Relaxed structures from a DFT study of amorphous Cu80O20; melt-quenched

They can include metastable forms, forms that only their symmetry keeps from distorting, and reference structures, such as a clean host or a free molecule. Many lattices were held, and may come from another functional. Learned potentials proposed many of the starting structures, and made any amorphous part.

A cell of the glass (112 Cu and 28 O atoms), relaxed in PBEsol with its volume free:
140
Lattice="11.7008 0 0 0 11.7008 0 0 0 11.7008" pbc="T T T"
Cu 6.673 8.215 0.128
Cu 10.432 9.639 0.057
Cu 5.256 5.893 0.224
Cu 3.568 9.877 0.338
O 8.387 0.934 0.418
O 11.559 0.995 0.96
Cu 10.94 2.78 1.045
Cu 3.018 7.096 0.986
O 8.21 7.62 1.018
Cu 6.251 3.842 1.087
O 10.625 4.594 1.143
Cu 1.421 10.936 1.2
Cu 1.842 3.706 1.402
O 1.249 6.487 1.404
Cu 8.671 4.448 1.5
Cu 0.445 8.155 1.47
O 11.451 9.87 1.579
Cu 5.578 10.167 1.634
O 6.125 1.944 1.698
Cu 7.087 6.23 1.751
O 7.543 10.237 1.857
Cu 5.101 7.725 1.969
Cu 3.604 0 2.104
Cu 4.201 2.567 2.07
Cu 10.552 6.158 2.092
Cu 7.901 2.168 2.299
Cu 8.788 8.938 2.451
Cu 0.744 1.04 2.632
Cu 4.621 5.051 2.557
Cu 3.34 9.279 2.574
O 9.674 2.508 2.793
O 0.976 3.081 2.894
O 9.968 7.609 3.072
Cu 1.499 6.327 3.228
Cu 10.894 10.517 3.214
Cu 7.85 11.555 3.218
Cu 5.64 0.928 3.334
Cu 7.03 4.5 3.403
O 4.201 6.742 3.499
Cu 2.693 3.642 3.677
Cu 8.555 6.351 3.742
Cu 6.665 9.267 3.693
Cu 9.927 1.1 3.947
O 1.988 8.824 3.882
Cu 1.794 10.694 3.854
Cu 9.662 3.904 3.998
Cu 3.289 1.306 4.172
Cu 6.044 6.854 4.223
Cu 4.647 10.618 4.217
Cu 4.955 3.217 4.309
O 1.416 0.763 4.363
Cu 0.463 3.182 4.661
Cu 10.517 8.135 4.705
Cu 7.438 1.71 4.845
Cu 3.721 8.216 4.832
Cu 8.93 10.116 4.887
O 10.508 11.293 4.877
O 1.678 6.037 5.032
O 6.795 3.607 5.097
Cu 3.613 5.402 5.056
Cu 11.569 5.629 5.116
O 9.742 5.296 5.19
Cu 7.926 8.026 5.393
Cu 6.763 11.177 5.381
Cu 5.055 1.183 5.79
Cu 7.413 5.66 5.816
Cu 5.771 8.983 5.923
Cu 1.5 9.187 5.878
Cu 0.464 11.602 5.943
Cu 3.067 11.197 5.951
O 9.063 1.976 6.061
Cu 3.319 3.128 6.219
O 11.328 8.568 6.249
Cu 5.424 4.497 6.305
O 0.225 3.224 6.479
Cu 5.001 6.848 6.728
Cu 2.42 6.895 6.684
Cu 9.218 0.27 6.836
Cu 7.789 3.244 6.994
Cu 1.338 1.825 7.13
Cu 9.442 5.553 7.103
Cu 3.641 9.113 7.079
Cu 11.658 6.915 7.234
Cu 7.547 9.863 7.323
Cu 10.28 2.858 7.391
Cu 1.243 4.612 7.362
Cu 9.513 8.102 7.369
Cu 5.228 10.944 7.362
Cu 6.857 1.021 7.493
O 9.444 10.195 7.492
Cu 7.243 7.355 7.616
Cu 11.387 10.047 7.648
Cu 3.549 1.097 7.673
Cu 3.703 5.092 7.917
Cu 5.14 2.854 7.955
Cu 1.776 11.171 8.014
Cu 6.822 5.016 8.246
Cu 1.581 8.713 8.322
Cu 11.325 0.673 8.589
Cu 5.626 8.9 8.616
Cu 2.826 3.095 8.849
Cu 3.685 7.413 8.78
Cu 8.973 1.426 9.046
Cu 10.999 5.329 8.951
Cu 1.493 6.361 9.009
Cu 8.892 3.978 9.075
Cu 8.758 6.425 9.291
O 3.111 0.114 9.361
Cu 5.196 0.715 9.376
Cu 9.655 10.727 9.448
Cu 7.3 11.314 9.392
Cu 6.916 2.647 9.503
Cu 11.213 7.874 9.506
Cu 3.561 9.928 9.461
O 1.134 2.374 9.574
Cu 7.762 8.819 9.701
Cu 10.862 2.799 9.844
Cu 6.179 6.762 9.769
Cu 5.174 4.426 9.897
Cu 0.419 10.501 9.991
Cu 1.065 4.289 10.236
O 9.657 8.821 10.262
Cu 3.243 5.818 10.542
Cu 1.959 8.133 10.653
Cu 5.704 10.172 10.764
Cu 7.441 4.913 10.914
Cu 4.474 8.003 10.945
O 4.744 1.446 11.136
Cu 10.001 4.828 11.052
Cu 10.169 0.544 11.178
Cu 0.836 1.479 11.167
O 1.779 9.98 11.233
Cu 8.672 2.694 11.268
Cu 3.815 3.001 11.347
Cu 0.305 6.356 11.306
Cu 3.096 0.458 11.413
O 2.537 4.302 11.538
Cu 9.63 7.184 11.522
Cu 6.55 1.094 11.566
Cu 7.985 10.683 11.653

A cell of the glass (112 Cu and 28 O atoms), relaxed in PBEsol with its volume free:
140
Lattice="11.7461 0 0 0 11.7461 0 0 0 11.7461" pbc="T T T"
O 0.945 10.019 0.043
Cu 8.158 11.737 0.02
Cu 7.385 4.635 0.094
Cu 2.467 8.781 0.052
O 3.812 11.711 0.141
Cu 3.493 6.656 0.296
O 0.109 5.124 0.38
Cu 9.485 9.044 0.63
O 10.425 2.299 0.698
Cu 9.749 4.19 0.669
Cu 4.653 4.643 0.831
Cu 4.977 8.471 0.841
Cu 1.03 6.804 0.95
Cu 5.476 2.274 1.118
Cu 8.2 2.268 1.308
Cu 7.058 7.146 1.402
Cu 7.195 9.821 1.5
Cu 0.249 10.895 1.53
Cu 3.026 3.008 1.638
Cu 0.522 4.021 1.812
O 9.999 7.708 1.871
Cu 2.926 11.248 1.978
Cu 6.808 0.447 2.101
O 3.631 9.499 2.147
Cu 2.68 5.369 2.181
Cu 9.112 6.01 2.218
O 2.534 1.288 2.321
Cu 6.725 4.952 2.423
Cu 9.353 11.026 2.401
Cu 4.853 6.564 2.458
Cu 1.68 9.034 2.595
O 11.039 0.211 2.68
Cu 10.494 2.136 2.755
O 1.634 6.99 2.844
Cu 11.001 9.028 2.858
Cu 5.111 10.674 3.045
Cu 8.623 8.495 3.068
Cu 4.295 1.5 3.183
Cu 8.756 3.824 3.185
Cu 6.496 2.687 3.259
O 0.542 2.952 3.35
Cu 6.188 8.423 3.425
Cu 4.538 4.252 3.476
Cu 8.425 1.288 3.659
Cu 7.51 10.494 3.836
Cu 1.704 0.918 3.932
Cu 3.829 8.674 3.862
Cu 2.192 3.738 4
Cu 11.272 4.324 4.122
Cu 7.604 6.561 4.069
Cu 2.841 6.291 4.359
Cu 0.554 7.731 4.369
Cu 6.156 0.632 4.475
Cu 0.554 10.207 4.532
Cu 10.496 0.352 4.652
O 11.057 6.08 4.742
Cu 6.874 4.459 4.87
Cu 5.28 6.25 4.918
Cu 9.699 9.826 4.927
Cu 3.857 0.148 5.168
Cu 9.683 2.678 5.176
Cu 4.961 2.606 5.328
Cu 9.208 5.082 5.314
Cu 9.714 7.441 5.268
O 0.745 0.252 5.366
Cu 5.701 10.192 5.438
O 3.728 7.769 5.498
Cu 7.559 8.625 5.513
Cu 8.249 0.088 5.746
Cu 7.343 2.348 5.826
Cu 2.648 2.185 5.941
Cu 3.563 4.523 5.861
Cu 0.718 5.903 5.95
Cu 2.193 8.888 6.031
Cu 11.54 8.769 6.443
Cu 11.469 1.62 6.499
O 3.247 10.61 6.473
Cu 7.323 6.426 6.591
Cu 5.364 8.03 6.608
O 2.303 5.612 6.842
Cu 5.866 0.607 6.894
Cu 5.769 4.471 6.949
Cu 10.122 11.061 7.024
O 1.199 2.74 7.088
Cu 10.591 3.847 7.119
Cu 0.995 10.824 7.062
Cu 8.144 4.212 7.331
Cu 9.258 8.768 7.279
Cu 9.16 1.776 7.383
Cu 7.326 10.395 7.4
Cu 9.627 6.278 7.551
Cu 3.318 0.343 7.686
Cu 4.345 2.668 7.747
Cu 4.875 10.165 7.747
Cu 3.125 6.977 7.894
Cu 1.172 4.42 7.974
Cu 6.841 2.431 8.225
Cu 0.061 7.24 8.317
Cu 7.091 8.242 8.372
O 4.514 4.495 8.51
Cu 5.488 6.453 8.457
Cu 1.758 8.948 8.569
O 1.288 0.226 8.703
Cu 11.173 9.602 8.728
O 10.019 4.708 8.761
Cu 11.23 0.552 8.868
Cu 1.565 2.307 8.929
O 3.563 9.452 8.998
O 3.642 1.513 9.128
Cu 7.673 0.431 9.154
O 9.511 1.063 9.163
Cu 5.344 0.717 9.32
O 0.762 5.694 9.262
Cu 7.707 6.12 9.396
Cu 8.829 10.084 9.394
Cu 9.462 7.812 9.471
Cu 6.183 4.256 9.591
Cu 6.319 10.235 9.712
Cu 8.623 3.832 9.819
Cu 3.78 5.444 9.976
Cu 4.158 7.933 10.016
Cu 1.842 6.924 10.233
Cu 1.14 10.931 10.217
Cu 11.005 5.018 10.385
Cu 3.731 10.579 10.44
O 1.858 2.865 10.713
Cu 9.663 1.775 10.849
Cu 7.026 2.078 10.832
O 10.621 7.127 10.77
Cu 7.397 8.266 10.872
Cu 5.803 6.454 11.102
Cu 11.711 8.556 11.118
O 9.407 10.439 11.184
Cu 2.99 1.504 11.258
O 5.741 3.545 11.408
Cu 0.265 2.439 11.506
Cu 8.965 6.405 11.532
Cu 2.162 4.601 11.628
O 6.179 9.703 11.589
Cu 5.74 0.068 11.726

A cell of the glass (112 Cu and 28 O atoms), relaxed in PBEsol with its volume free:
140
Lattice="11.7425 0 0 0 11.7425 0 0 0 11.7425" pbc="T T T"
Cu 6.643 1.779 0
O 0.322 1.878 0.013
Cu 1.527 3.297 0.009
Cu 6.804 4.702 0.086
O 2.675 4.796 0.173
Cu 3.722 6.846 0.199
Cu 6.589 8.772 0.189
Cu 8.672 3.3 0.423
Cu 8.143 6.824 0.477
O 10.576 9.69 0.522
Cu 7.715 11.162 0.544
Cu 11.492 7.982 0.623
Cu 1.188 5.803 0.738
Cu 1.578 0.619 0.807
Cu 3.762 1.967 0.782
Cu 4.49 4.501 0.95
Cu 3.537 10.865 1.224
Cu 10.749 2.183 1.384
Cu 10.243 4.823 1.431
Cu 5.812 6.542 1.35
Cu 2.179 8.533 1.381
Cu 8.842 9.22 1.361
Cu 10.031 11.505 1.531
Cu 0.354 10.307 1.629
O 11.409 6.338 1.664
Cu 8.164 1.322 1.816
Cu 4.612 8.598 1.828
Cu 5.564 0.58 1.874
Cu 6.481 3.308 2.003
Cu 6.458 10.064 2.228
Cu 1.723 2.743 2.272
Cu 7.802 5.397 2.374
Cu 9.66 7.083 2.515
Cu 3.589 6.476 2.631
Cu 7.287 7.886 2.598
Cu 8.929 3.302 2.834
Cu 3.151 0.836 2.898
Cu 4.009 3.182 2.913
O 1.918 7.395 2.946
Cu 0.522 0.707 3.183
O 5.766 1.965 3.247
Cu 2.043 10.494 3.185
O 10.644 8.719 3.26
Cu 8.338 11.02 3.312
Cu 11.228 3.459 3.412
Cu 5.545 5.336 3.493
Cu 4.476 10.417 3.465
Cu 9.866 1.164 3.553
Cu 0.54 6.377 3.639
O 3.672 4.863 3.744
Cu 10.832 10.628 3.83
O 1.069 2.537 4.048
Cu 5.242 7.865 4.04
Cu 7.382 1.696 4.242
Cu 9.527 5.215 4.23
Cu 9.063 8.748 4.291
Cu 2.396 8.392 4.405
Cu 7.321 4.119 4.491
O 11.368 5.125 4.621
Cu 7.516 6.558 4.606
Cu 4.59 1.658 4.728
O 5.544 11.134 4.895
Cu 11.506 8.39 4.969
Cu 6.796 9.774 5.005
Cu 2.061 1.35 5.229
Cu 9.308 2.808 5.262
Cu 3.648 3.938 5.458
Cu 1.062 10.644 5.473
Cu 8.681 0.267 5.619
Cu 11.155 0.66 5.621
O 7.78 8.237 5.567
O 2.783 9.665 5.659
Cu 3.715 11.382 5.689
Cu 0.605 3.776 5.84
O 4.917 7.23 5.837
Cu 0.88 6.589 6.109
Cu 5.88 3.143 6.213
Cu 5.839 5.539 6.155
Cu 10.161 10.187 6.195
Cu 6.233 0.56 6.33
O 10.968 2.564 6.288
O 2.028 4.956 6.265
Cu 3.332 6.418 6.401
Cu 8.265 4.725 6.556
Cu 9.379 7.952 6.746
Cu 3.743 1.861 6.92
Cu 5.34 8.663 6.93
Cu 7.878 2.174 7.13
Cu 11.66 8.464 7.337
Cu 2.428 8.775 7.289
Cu 0.749 1.786 7.448
Cu 7.877 10.542 7.373
O 9.074 6.16 7.517
Cu 2.348 0.024 7.646
O 5.977 10.216 7.739
Cu 0.076 11.054 7.681
Cu 10.101 3.19 7.826
Cu 9.62 0.459 7.902
Cu 4.176 4.089 7.893
Cu 10.948 6.072 7.934
Cu 1.471 4.327 8.03
Cu 7.42 6.748 8.146
Cu 4.665 11.521 8.194
Cu 6.629 4.324 8.267
Cu 5.602 2.049 8.361
O 3.462 5.813 8.439
Cu 1.458 6.961 8.525
Cu 9.994 9.659 8.629
O 5.899 7.575 8.779
Cu 2.565 2.197 9.044
Cu 3.845 7.638 9.131
Cu 0.764 9.436 9.312
O 8.192 9.942 9.333
Cu 3.095 9.992 9.275
Cu 8.146 2.613 9.646
O 9.75 3.517 9.632
Cu 5.779 9.44 9.632
Cu 1.185 0.131 9.736
O 10.335 0.638 9.738
Cu 11.495 2.148 9.743
O 1.007 3.595 9.733
O 6.666 1.497 9.827
Cu 7.414 11.537 9.839
Cu 11.063 7.62 9.86
O 6.204 4.885 10.034
Cu 2.99 5.344 10.147
Cu 0.373 5.434 10.069
Cu 8.501 8.364 10.229
Cu 9.585 5.201 10.314
Cu 4.956 3.532 10.351
Cu 3.49 0.225 10.566
O 3.742 2.166 10.613
Cu 5.944 6.831 10.603
Cu 1.753 7.729 10.786
Cu 10.826 10.831 10.764
O 9.521 6.945 10.878
Cu 9.256 1.059 11.309
Cu 4.013 9.075 11.264
Cu 1.785 10.178 11.383
Cu 5.502 11.003 11.541
